Relaxed crystal structures

Mg4MnGe3O12 (R-3), relaxed in r2SCAN+U:
{"group": "R-3", "cell": {"a": 9.888, "c": 13.739}, "sites": [["Mg", "6c", 0, 0, 0.3587], ["Mg", "18f", 0.5014, 0.0012, 0.3588], ["Mn", "6c", 0, 0, 0.1566], ["Ge", "18f", 0.5005, 0.0002, 0.1543], ["O", "18f", 0.8416, 0.9877, 0.2443], ["O", "18f", 0.3421, 0.9871, 0.2443], ["O", "18f", 0.8432, 0.4882, 0.2437], ["O", "18f", 0.3414, 0.487, 0.2441]]}

MnGa3Al4O12 (P-1), relaxed in r2SCAN+U:
{"group": "P-1", "cell": {"a": 7.295, "b": 7.105, "c": 7.114, "alpha": 85.94, "beta": 86.2, "gamma": 85.24}, "sites": [["Al", "2i", 0.3527, 0.3508, 0.3479], ["Al", "2i", 0.848, 0.8481, 0.3503], ["Al", "2i", 0.3476, 0.8491, 0.8447], ["Al", "2i", 0.8515, 0.3466, 0.8517], ["Mn", "2i", 0.1444, 0.1467, 0.145], ["Ga", "2i", 0.6365, 0.6423, 0.1412], ["Ga", "2i", 0.1402, 0.6442, 0.6419], ["Ga", "2i", 0.64, 0.1445, 0.6437], ["O", "2i", 0.1035, 0.4056, 0.2443], ["O", "2i", 0.2483, 0.1028, 0.402], ["O", "2i", 0.4208, 0.2566, 0.1024], ["O", "2i", 0.6003, 0.905, 0.2476], ["O", "2i", 0.2438, 0.6004, 0.9055], ["O", "2i", 0.9111, 0.2499, 0.6047], ["O", "2i", 0.1158, 0.9076, 0.7371], ["O", "2i", 0.7507, 0.1013, 0.9108], ["O", "2i", 0.9075, 0.7507, 0.1026], ["O", "2i", 0.6059, 0.4051, 0.7481], ["O", "2i", 0.7487, 0.6022, 0.4089], ["O", "2i", 0.4119, 0.7456, 0.5988]]}

Ni4MnGe3O12 (R-3), relaxed in r2SCAN+U:
{"group": "R-3", "cell": {"a": 9.85, "c": 13.708}, "sites": [["Ni", "6c", 0, 0, 0.3546], ["Ni", "18f", 0.5006, 0.0015, 0.3556], ["Mn", "6c", 0, 0, 0.1555], ["Ge", "18f", 0.5005, 0.0003, 0.1535], ["O", "18f", 0.842, 0.9895, 0.2442], ["O", "18f", 0.3428, 0.9895, 0.2438], ["O", "18f", 0.8432, 0.4895, 0.2436], ["O", "18f", 0.3421, 0.4887, 0.2437]]}

Sr3MnTi4O12 (P42/nmc), relaxed in r2SCAN+U:
{"group": "P4_2/nmc", "origin": 2, "cell": {"a": 7.753, "c": 7.71}, "sites": [["Sr", "2a", 0.75, 0.25, 0.75], ["Sr", "4d", 0.25, 0.25, 0.2359], ["Mn", "2b", 0.75, 0.25, 0.25], ["Ti", "8e", 0, 0, 0], ["O", "8f", 0.0246, 0.9754, 0.25], ["O", "8g", 0.25, 0.0424, 0.9835], ["O", "8g", 0.25, 0.5481, 0.5396]]}

MnAl4Cr3O12 (P-1), relaxed in r2SCAN+U:
{"group": "P-1", "cell": {"a": 7.224, "b": 7.199, "c": 7.121, "alpha": 85.17, "beta": 85.73, "gamma": 85.16}, "sites": [["Al", "2i", 0.0997, 0.103, 0.3491], ["Al", "2i", 0.5996, 0.6011, 0.3515], ["Al", "2i", 0.1033, 0.5992, 0.8496], ["Al", "2i", 0.6006, 0.1005, 0.8501], ["Mn", "2i", 0.8938, 0.8987, 0.1488], ["Cr", "2i", 0.4019, 0.4022, 0.1525], ["Cr", "2i", 0.9015, 0.4027, 0.653], ["Cr", "2i", 0.4026, 0.9011, 0.651], ["O", "2i", 0.8533, 0.1625, 0.2522], ["O", "2i", 0.9961, 0.8556, 0.4008], ["O", "2i", 0.1658, 0.0086, 0.0967], ["O", "2i", 0.35, 0.6583, 0.2472], ["O", "2i", 0.996, 0.3545, 0.9103], ["O", "2i", 0.6614, 0.9956, 0.6036], ["O", "2i", 0.8529, 0.6572, 0.7462], ["O", "2i", 0.4959, 0.8513, 0.9087], ["O", "2i", 0.6572, 0.5003, 0.1043], ["O", "2i", 0.3641, 0.1581, 0.7421], ["O", "2i", 0.5, 0.3543, 0.4084], ["O", "2i", 0.1584, 0.4955, 0.6037]]}

MnAl3Cr4O12 (P-1), relaxed in r2SCAN+U:
{"group": "P-1", "cell": {"a": 7.218, "b": 7.293, "c": 7.15, "alpha": 85.95, "beta": 85.1, "gamma": 85.29}, "sites": [["Mn", "2i", 0.1055, 0.1029, 0.3492], ["Al", "2i", 0.6027, 0.6014, 0.3505], ["Al", "2i", 0.1013, 0.6008, 0.8518], ["Al", "2i", 0.5969, 0.1055, 0.8508], ["Cr", "2i", 0.9, 0.9017, 0.1524], ["Cr", "2i", 0.4024, 0.4046, 0.1505], ["Cr", "2i", 0.9029, 0.4026, 0.6543], ["Cr", "2i", 0.4038, 0.8995, 0.6542], ["O", "2i", 0.8474, 0.1603, 0.2426], ["O", "2i", 0.9861, 0.8403, 0.4072], ["O", "2i", 0.1607, 0.9947, 0.1033], ["O", "2i", 0.3549, 0.6587, 0.2475], ["O", "2i", 1.0004, 0.3492, 0.9087], ["O", "2i", 0.6492, 0.008, 0.6017], ["O", "2i", 0.852, 0.6424, 0.7621], ["O", "2i", 0.5015, 0.853, 0.9078], ["O", "2i", 0.6591, 0.4976, 0.1044], ["O", "2i", 0.3521, 0.1584, 0.7502], ["O", "2i", 0.4953, 0.353, 0.4079], ["O", "2i", 0.1583, 0.5004, 0.6036]]}

Y3MnAl4O12 (Ibca), relaxed in r2SCAN+U:
{"group": "Ibca", "cell": {"a": 12.036, "b": 12.052, "c": 12.216}, "sites": [["Y", "8c", 0.1221, 0, 0.25], ["Y", "8d", 0.25, 0.1254, 0], ["Y", "8e", 0, 0.25, 0.1278], ["Mn", "8a", 0, 0, 0], ["Al", "8b", 0.25, 0.25, 0.25], ["Al", "8c", 0.3721, 0, 0.25], ["Al", "8d", 0.25, 0.3727, 0], ["Al", "8e", 0, 0.25, 0.374], ["O", "16f", 0.9679, 0.0613, 0.1602], ["O", "16f", 0.1506, 0.9683, 0.0519], ["O", "16f", 0.0525, 0.1513, 0.969], ["O", "16f", 0.7998, 0.22, 0.1006], ["O", "16f", 0.1026, 0.7981, 0.2177], ["O", "16f", 0.2222, 0.1001, 0.8021]]}

MnAl3Cr4O12 (P-1), relaxed in r2SCAN+U:
{"group": "P-1", "cell": {"a": 8.748, "b": 8.79, "c": 11.018, "alpha": 116.69, "beta": 80.41, "gamma": 96.24}, "sites": [["Mn", "2i", 0.7661, 0.2362, 0.0566], ["Mn", "2i", 0.2666, 0.985, 0.8066], ["Al", "2i", 0.5138, 0.6066, 0.9316], ["Al", "2i", 0.0139, 0.3585, 0.6818], ["Al", "2i", 0.7639, 0.7338, 0.557], ["Al", "2i", 0.5086, 0.1087, 0.4332], ["Al", "2i", 0.2639, 0.4865, 0.3088], ["Al", "2i", 0.0095, 0.8586, 0.1836], ["Cr", "2i", 0.1168, 0.2155, 0.1363], ["Cr", "2i", 0.8627, 0.5825, 0.0085], ["Cr", "2i", 0.6166, 0.9568, 0.8834], ["Cr", "2i", 0.3668, 0.3314, 0.7567], ["Cr", "2i", 0.1128, 0.7076, 0.6334], ["Cr", "2i", 0.8655, 0.0836, 0.5067], ["Cr", "2i", 0.6134, 0.4637, 0.3849], ["Cr", "2i", 0.3605, 0.8343, 0.2591], ["O", "2i", 0.2638, 0.2366, 0.2637], ["O", "2i", 0.0138, 0.6081, 0.1379], ["O", "2i", 0.7595, 0.9657, 0.008], ["O", "2i", 0.5148, 0.3541, 0.886], ["O", "2i", 0.259, 0.7182, 0.7573], ["O", "2i", 0.0114, 0.109, 0.6365], ["O", "2i", 0.7625, 0.4841, 0.5121], ["O", "2i", 0.51, 0.862, 0.3884], ["O", "2i", 0.2709, 0.3878, 0.1086], ["O", "2i", 0.0109, 0.7611, 0.9847], ["O", "2i", 0.7741, 0.1318, 0.8551], ["O", "2i", 0.5214, 0.5062, 0.7305], ["O", "2i", 0.2729, 0.8822, 0.6062], ["O", "2i", 0.0203, 0.2582, 0.4812], ["O", "2i", 0.7696, 0.6352, 0.3578], ["O", "2i", 0.506, 0.0125, 0.2359], ["O", "2i", 0.0379, 0.4296, 0.2978], ["O", "2i", 0.7926, 0.7923, 0.1736], ["O", "2i", 0.5336, 0.1757, 0.0447], ["O", "2i", 0.2966, 0.5386, 0.9201], ["O", "2i", 0.0292, 0.923, 0.7923], ["O", "2i", 0.7887, 0.3007, 0.668], ["O", "2i", 0.5374, 0.6778, 0.546], ["O", "2i", 0.284, 0.0525, 0.4228]]}
